Relaxed structures: R-3m NaLuS2(10-14) on Fm-3m CaS(100)

1 cell of NaLuS2(10-14) on 2 of CaS(100), with [1-210] along [011]; the film is strained by +4.0% and +1.5% in the plane and −0.9% along its normal. The learned potential PET-MAD placed the film on the substrate, for up to three pairs of terminations. DFT then relaxed up to 6 Å on each side of the interface, with the rest of the substrate held and the rest of the film rigid, and the same atoms of each slab alone.

The interface (14 Ca, 7 Lu, 7 Na and 28 S atoms), relaxed in r2SCAN+rVV10:
56
Lattice="4.0193 0 0 0 8.0386 0 0 0 50.4" pbc="T T F"
S 2.013 2.008 7.017
S 2.013 6.027 7.017
Ca 0.003 4.017 7.098
Ca 0.003 8.036 7.098
S 0.001 -0.001 9.892
Ca 2.012 2.009 9.857
S 0.001 4.019 9.892
Ca 2.012 6.028 9.857
Ca 0 0 12.714
S 2.01 2.01 12.714
Ca 0 4.019 12.714
S 2.01 6.029 12.714
S 0 0 15.556
Ca 2.01 2.01 15.556
S 0 4.019 15.556
Ca 2.01 6.029 15.556
Ca 0 0 18.399
S 2.01 2.01 18.399
Ca 0 4.019 18.399
S 2.01 6.029 18.399
Ca 2.008 2.01 21.231
S 4.018 4.034 21.231
Ca 2.008 6.033 21.236
S 4.017 8.028 21.236
S 2.007 2.006 24.026
Ca 4.016 0.047 24.073
Ca 4.016 3.977 24.06
S 2.007 6.044 24.127
Na 1.998 2.048 26.845
S 4.015 4.199 26.823
Lu 2.007 5.96 26.843
S 4.015 7.843 26.892
S 2.005 6.124 29.496
Na 4.012 3.921 29.581
Lu 4.014 7.938 29.571
S 2.004 1.729 29.651
S 4.014 7.991 32.228
Lu 2.004 1.808 32.307
Na 2.004 5.824 32.307
S 4.012 3.662 32.386
S 2.004 1.868 34.968
Lu 4.013 3.724 35.046
Na 4.013 7.74 35.047
S 2.002 5.578 35.125
S 4.014 3.784 37.707
Na 2.004 1.617 37.786
Lu 2.004 5.64 37.786
S 4.012 7.494 37.865
S 2.002 1.353 40.537
S 2.004 5.701 40.457
Lu 4.013 7.519 40.545
Na 4.012 3.546 40.557
Lu 2.004 1.529 43.088
S 4.015 7.691 43.198
Na 2.007 5.408 43.291
S 4.013 3.233 43.387

The strained slab of R-3m NaLuS2(10-14) alone (7 Lu, 7 Na and 14 S atoms), relaxed in r2SCAN+rVV10:
28
Lattice="4.0193 0 0 0 8.0386 0 0 0 30.24" pbc="T T F"
S 4.012 4.239 6.787
Na 2.005 2.067 6.869
S 4.011 7.797 6.967
Lu 2.002 5.94 7.088
Na 4.011 3.904 9.611
S 2.002 6.114 9.632
Lu 4.011 7.971 9.624
S 2.002 1.74 9.712
S 4.012 7.996 12.301
Lu 2.002 1.814 12.38
Na 2.002 5.83 12.38
S 4.01 3.667 12.459
S 2.002 1.874 15.041
Lu 4.012 3.73 15.119
Na 4.012 7.745 15.12
S 2.001 5.583 15.198
S 4.012 3.789 17.78
Na 2.002 1.623 17.859
Lu 2.002 5.646 17.859
S 4.01 7.499 17.938
S 2.002 5.707 20.53
S 2.001 1.359 20.61
Na 4.01 3.552 20.63
Lu 4.012 7.525 20.618
Lu 2.002 1.535 23.161
S 4.014 7.697 23.271
Na 2.005 5.414 23.364
S 4.012 3.239 23.46
